Relaxed structures: AlAs0.3125P0.6875/GaAs0.3125P0.6875 on GaAs0.9375Sb0.0625(001)

Each layer is strained to the substrate's lattice, and an alloy is one quasirandom cell.

Bulk AlAs0.3125P0.6875, strained in its (001) plane (16 Al, 5 As and 11 P atoms), relaxed in r2SCAN+rVV10:
32
Lattice="8.0327 0 0 0 8.0327 0 0 0 10.7289" pbc="T T T"
Al 4.064 0 0.623
Al 7.984 0.006 0.633
Al 4.02 4.016 0.646
Al 8.03 4.01 0.655
As 2.014 0.008 1.976
P 6.017 0.007 1.978
P 2.015 4.008 1.97
P 6.018 4.009 1.972
Al 5.983 2.005 3.305
Al 2.051 2.051 3.349
Al 2.011 5.981 3.314
Al 6.021 6.027 3.27
P 4.032 2.008 4.694
As 8.019 2.007 4.69
As 4.031 6.026 4.698
As 8.018 6.026 4.694
Al 4.065 3.974 6.048
Al 4.019 0.042 6.073
Al 8.03 0.003 6.108
Al 7.984 4.013 6.083
P 2.016 0.007 7.412
P 6.017 0.007 7.413
As 2.016 4.01 7.414
P 6.016 4.009 7.418
Al 6.025 2.011 8.732
Al 6.018 6.022 8.722
Al 2.008 1.967 8.775
Al 2.014 6.067 8.766
P 4.031 2.008 10.058
P 8.018 2.008 10.059
P 4.03 6.024 10.057
P 8.018 6.024 10.058

Bulk GaAs0.3125P0.6875, strained in its (001) plane (5 As, 16 Ga and 11 P atoms), relaxed in r2SCAN+rVV10:
32
Lattice="8.0327 0 0 0 8.0327 0 0 0 10.6804" pbc="T T T"
Ga 4.067 -0.001 0.621
Ga 7.981 0.006 0.633
Ga 4.019 4.017 0.642
Ga 8.03 4.01 0.651
As 2.015 0.006 1.969
P 6.016 0.006 1.97
P 2.016 4.009 1.962
P 6.017 4.01 1.963
Ga 5.981 2.005 3.288
Ga 2.054 2.053 3.334
Ga 2.011 5.977 3.301
Ga 6.021 6.027 3.254
P 4.032 2.01 4.671
As 8.019 2.008 4.669
As 4.032 6.023 4.677
As 8.017 6.024 4.673
Ga 4.02 0.046 6.044
Ga 4.069 3.971 6.022
Ga 8.031 0.004 6.081
Ga 7.98 4.013 6.057
P 2.016 0.009 7.377
P 6.018 0.009 7.378
As 2.015 4.009 7.379
P 6.017 4.008 7.384
Ga 2.008 1.963 8.737
Ga 6.025 2.011 8.693
Ga 6.018 6.022 8.682
Ga 2.014 6.07 8.724
P 4.03 2.006 10.013
P 8.019 2.005 10.014
P 4.03 6.027 10.011
P 8.019 6.027 10.012

A superlattice of the two layers (24 Al, 18 As, 24 Ga and 30 P atoms), relaxed in r2SCAN:
96
Lattice="8.0327 0 0 0 8.0327 0 0 0 32.114" pbc="T T T"
Al 4.055 0.046 0.623
Al 7.992 0.014 0.678
Al 4.029 3.972 0.687
Al 8.021 4 0.742
As 2.026 0.018 2.005
P 6.005 0.019 1.992
P 2.027 3.997 2.014
P 6.006 3.998 2.032
Al 5.98 1.997 3.345
Al 2.022 5.983 3.333
Al 6.009 6.036 3.29
Al 2.054 2.048 3.388
P 4.032 2.004 4.726
As 8.019 2.004 4.715
As 4.03 6.029 4.723
As 8.017 6.03 4.697
Al 4.019 0.04 6.092
Al 8.031 0 6.118
Al 4.066 3.976 6.064
Al 7.982 4.018 6.089
P 2.014 0.006 7.416
P 6.019 0.005 7.418
As 2.013 4.012 7.419
P 6.018 4.011 7.423
Al 6.025 2.009 8.728
Al 6.019 6.023 8.72
Al 2.007 1.965 8.77
Al 2.013 6.069 8.762
P 4.03 2.004 10.047
P 8.018 2.004 10.047
P 4.03 6.028 10.045
P 8.018 6.028 10.048
Al 7.981 0.006 11.349
Al 4.017 4.018 11.347
Al 4.067 8.031 11.342
Al 8.032 4.01 11.355
As 2.012 0.006 12.684
P 6.019 0.006 12.7
P 2.014 4.009 12.665
P 6.019 4.01 12.654
Al 5.98 2.028 13.996
Al 2.055 2.056 14.039
Al 2.005 5.976 14.008
Al 6.027 6.006 13.965
P 4.032 2.031 15.364
As 8.02 2.03 15.361
As 4.03 6.004 15.367
As 8.018 6.003 15.39
Ga 4.058 0.042 16.692
Ga 7.989 0.016 16.746
Ga 4.029 3.976 16.757
Ga 8.022 4 16.809
As 2.025 0.017 18.074
P 6.005 0.017 18.058
P 2.027 3.997 18.083
P 6.008 3.999 18.099
Ga 5.978 1.997 19.408
Ga 2.022 5.979 19.398
Ga 6.009 6.036 19.355
Ga 2.059 2.051 19.453
P 4.032 2.006 20.788
As 8.02 2.004 20.775
As 4.03 6.026 20.784
As 8.018 6.028 20.76
Ga 4.019 0.043 22.149
Ga 4.07 3.972 22.126
Ga 7.978 4.017 22.147
Ga 8.032 0 22.178
P 2.014 0.006 23.473
P 6.02 0.006 23.473
As 2.012 4.011 23.475
P 6.02 4.01 23.479
Ga 2.007 1.961 24.826
Ga 6.026 2.01 24.782
Ga 6.019 6.023 24.775
Ga 2.014 6.072 24.817
P 4.03 2.003 26.1
P 8.019 2.003 26.101
P 4.03 6.029 26.098
P 8.02 6.03 26.101
Ga 7.978 0.006 27.403
Ga -0.001 4.01 27.406
Ga 4.017 4.018 27.399
Ga 4.07 8.031 27.393
As 2.013 0.004 28.732
P 6.018 0.004 28.746
P 2.014 4.011 28.715
P 6.019 4.012 28.702
Ga 5.982 2.027 30.039
Ga 6.025 6.006 30.012
Ga 2.054 2.058 30.082
Ga 2.006 5.973 30.057
P 4.032 2.031 31.416
As 8.02 2.03 31.42
As 4.031 6.004 31.428
As 8.017 6.002 31.446
